Relaxed structures: CrFeCoGe

Biaxial strain was applied to CrFeCoGe in the (001) plane. Positive strain is tensile. The atoms and the rest of the lattice relaxed, so that the only stress is the imposed one.

CrFeCoGe (F-43m), spin-polarized, relaxed in LDA (our DFT code):
{"group": "F-43m", "cell": {"a": 5.581}, "sites": [["Co", "4d", 0.25, 0.25, 0.75], ["Cr", "4a", 0, 0, 0], ["Fe", "4c", 0.25, 0.25, 0.25], ["Ge", "4b", 0, 0, 0.5]]}

CrFeCoGe (F-43m), spin-polarized, relaxed in r2SCAN+rVV10 (our DFT code):
{"group": "F-43m", "cell": {"a": 5.656}, "sites": [["Co", "4d", 0.25, 0.25, 0.75], ["Cr", "4a", 0, 0, 0], ["Fe", "4c", 0.25, 0.25, 0.25], ["Ge", "4b", 0, 0, 0.5]]}

CrFeCoGe (F-43m), -1.6% biaxial strain in the (001) plane, spin-polarized, relaxed in PBEsol (VASP):
{"group": "I-4m2", "cell": {"a": 3.922, "c": 5.794}, "sites": [["Co", "2c", 0, 0.5, 0.25], ["Cr", "2a", 0, 0, 0], ["Fe", "2d", 0, 0.5, 0.75], ["Ge", "2b", 0, 0, 0.5]]}

CrFeCoGe (F-43m), -1.6% biaxial strain in the (001) plane, spin-polarized, relaxed in LDA (our DFT code):
{"group": "I-4m2", "cell": {"a": 3.884, "c": 5.741}, "sites": [["Co", "2c", 0, 0.5, 0.25], ["Cr", "2a", 0, 0, 0], ["Fe", "2d", 0, 0.5, 0.75], ["Ge", "2b", 0, 0, 0.5]]}

CrFeCoGe (F-43m), -1.6% biaxial strain in the (001) plane, spin-polarized, relaxed in r2SCAN+rVV10 (our DFT code):
{"group": "I-4m2", "cell": {"a": 3.935, "c": 5.81}, "sites": [["Co", "2c", 0, 0.5, 0.25], ["Cr", "2a", 0, 0, 0], ["Fe", "2d", 0, 0.5, 0.75], ["Ge", "2b", 0, 0, 0.5]]}

CrFeCoGe (F-43m), -0.8% biaxial strain in the (001) plane, spin-polarized, relaxed in PBEsol (VASP):
{"group": "I-4m2", "cell": {"a": 3.954, "c": 5.714}, "sites": [["Co", "2c", 0, 0.5, 0.25], ["Cr", "2a", 0, 0, 0], ["Fe", "2d", 0, 0.5, 0.75], ["Ge", "2b", 0, 0, 0.5]]}

CrFeCoGe (F-43m), -0.8% biaxial strain in the (001) plane, spin-polarized, relaxed in LDA (our DFT code):
{"group": "I-4m2", "cell": {"a": 3.915, "c": 5.661}, "sites": [["Co", "2c", 0, 0.5, 0.25], ["Cr", "2a", 0, 0, 0], ["Fe", "2d", 0, 0.5, 0.75], ["Ge", "2b", 0, 0, 0.5]]}

CrFeCoGe (F-43m), -0.8% biaxial strain in the (001) plane, spin-polarized, relaxed in r2SCAN+rVV10 (our DFT code):
{"group": "I-4m2", "cell": {"a": 3.967, "c": 5.729}, "sites": [["Co", "2c", 0, 0.5, 0.25], ["Cr", "2a", 0, 0, 0], ["Fe", "2d", 0, 0.5, 0.75], ["Ge", "2b", 0, 0, 0.5]]}

CrFeCoGe (F-43m), +0.8% biaxial strain in the (001) plane, spin-polarized, relaxed in PBEsol (VASP):
{"group": "I-4m2", "cell": {"a": 4.018, "c": 5.563}, "sites": [["Co", "2d", 0, 0.5, 0.75], ["Cr", "2a", 0, 0, 0], ["Fe", "2c", 0, 0.5, 0.25], ["Ge", "2b", 0, 0, 0.5]]}

CrFeCoGe (F-43m), +0.8% biaxial strain in the (001) plane, spin-polarized, relaxed in LDA (our DFT code):
{"group": "I-4m2", "cell": {"a": 3.978, "c": 5.506}, "sites": [["Co", "2c", 0, 0.5, 0.25], ["Cr", "2a", 0, 0, 0], ["Fe", "2d", 0, 0.5, 0.75], ["Ge", "2b", 0, 0, 0.5]]}

CrFeCoGe (F-43m), +0.8% biaxial strain in the (001) plane, spin-polarized, relaxed in r2SCAN+rVV10 (our DFT code):
{"group": "I-4m2", "cell": {"a": 4.031, "c": 5.585}, "sites": [["Co", "2c", 0, 0.5, 0.25], ["Cr", "2a", 0, 0, 0], ["Fe", "2d", 0, 0.5, 0.75], ["Ge", "2b", 0, 0, 0.5]]}

CrFeCoGe (F-43m), +1.6% biaxial strain in the (001) plane, spin-polarized, relaxed in PBEsol (VASP):
{"group": "I-4m2", "cell": {"a": 4.05, "c": 5.492}, "sites": [["Co", "2c", 0, 0.5, 0.25], ["Cr", "2a", 0, 0, 0], ["Fe", "2d", 0, 0.5, 0.75], ["Ge", "2b", 0, 0, 0.5]]}

CrFeCoGe (F-43m), +1.6% biaxial strain in the (001) plane, spin-polarized, relaxed in LDA (our DFT code):
{"group": "I-4m2", "cell": {"a": 4.01, "c": 5.434}, "sites": [["Co", "2c", 0, 0.5, 0.25], ["Cr", "2a", 0, 0, 0], ["Fe", "2d", 0, 0.5, 0.75], ["Ge", "2b", 0, 0, 0.5]]}

CrFeCoGe (F-43m), +1.6% biaxial strain in the (001) plane, spin-polarized, relaxed in r2SCAN+rVV10 (our DFT code) (doubtful: the cells may be in different spin or electronic states, so their differences needn't come from the stated change):
{"group": "I-4m2", "cell": {"a": 4.063, "c": 5.506}, "sites": [["Co", "2c", 0, 0.5, 0.25], ["Cr", "2a", 0, 0, 0], ["Fe", "2d", 0, 0.5, 0.75], ["Ge", "2b", 0, 0, 0.5]]}

CrFeCoGe (F-43m), +1.6% biaxial strain in the (001) plane, other dimensions held, spin-polarized, relaxed in PBEsol (VASP):
{"group": "I-4m2", "cell": {"a": 4.05, "c": 5.637}, "sites": [["Co", "2c", 0, 0.5, 0.25], ["Cr", "2a", 0, 0, 0], ["Fe", "2d", 0, 0.5, 0.75], ["Ge", "2b", 0, 0, 0.5]]}

CrFeCoGe (F-43m), +1.6% biaxial strain in the (001) plane, other dimensions held, spin-polarized, relaxed in LDA (our DFT code):
{"group": "I-4m2", "cell": {"a": 4.01, "c": 5.581}, "sites": [["Co", "2c", 0, 0.5, 0.25], ["Cr", "2a", 0, 0, 0], ["Fe", "2d", 0, 0.5, 0.75], ["Ge", "2b", 0, 0, 0.5]]}

CrFeCoGe (F-43m), +1.6% biaxial strain in the (001) plane, other dimensions held, spin-polarized, relaxed in r2SCAN+rVV10 (our DFT code) (doubtful: the cells may be in different spin or electronic states, so their differences needn't come from the stated change):
{"group": "I-4m2", "cell": {"a": 4.063, "c": 5.656}, "sites": [["Co", "2c", 0, 0.5, 0.25], ["Cr", "2a", 0, 0, 0], ["Fe", "2d", 0, 0.5, 0.75], ["Ge", "2b", 0, 0, 0.5]]}
